Relaxed surfaces of MgSe (P63/mmc)

Miller indices refer to the conventional cell with roughly a = 4.5 Å, c = 5.5 Å. A slab's termination, or an adsorbate's site, needn't be the most stable one. Unless it was free, the lattice is the bulk crystal's, which may come from another functional.

A (0001) slab (6 Mg and 6 Se atoms), relaxed in r2SCAN:
12
Lattice="4.5023 0 0 -2.2511 3.8991 0 0 0 28.3187" pbc="T T F"
Se 2.251 1.3 7.032
Mg 0 2.599 7.352
Mg 2.251 1.3 9.802
Se 0 2.599 9.992
Se 2.251 1.3 12.73
Mg 0 2.599 12.835
Mg 2.251 1.3 15.483
Se 0 2.599 15.588
Se 2.251 1.3 18.327
Mg 0 2.599 18.516
Mg 2.251 1.3 20.966
Se 0 2.599 21.287
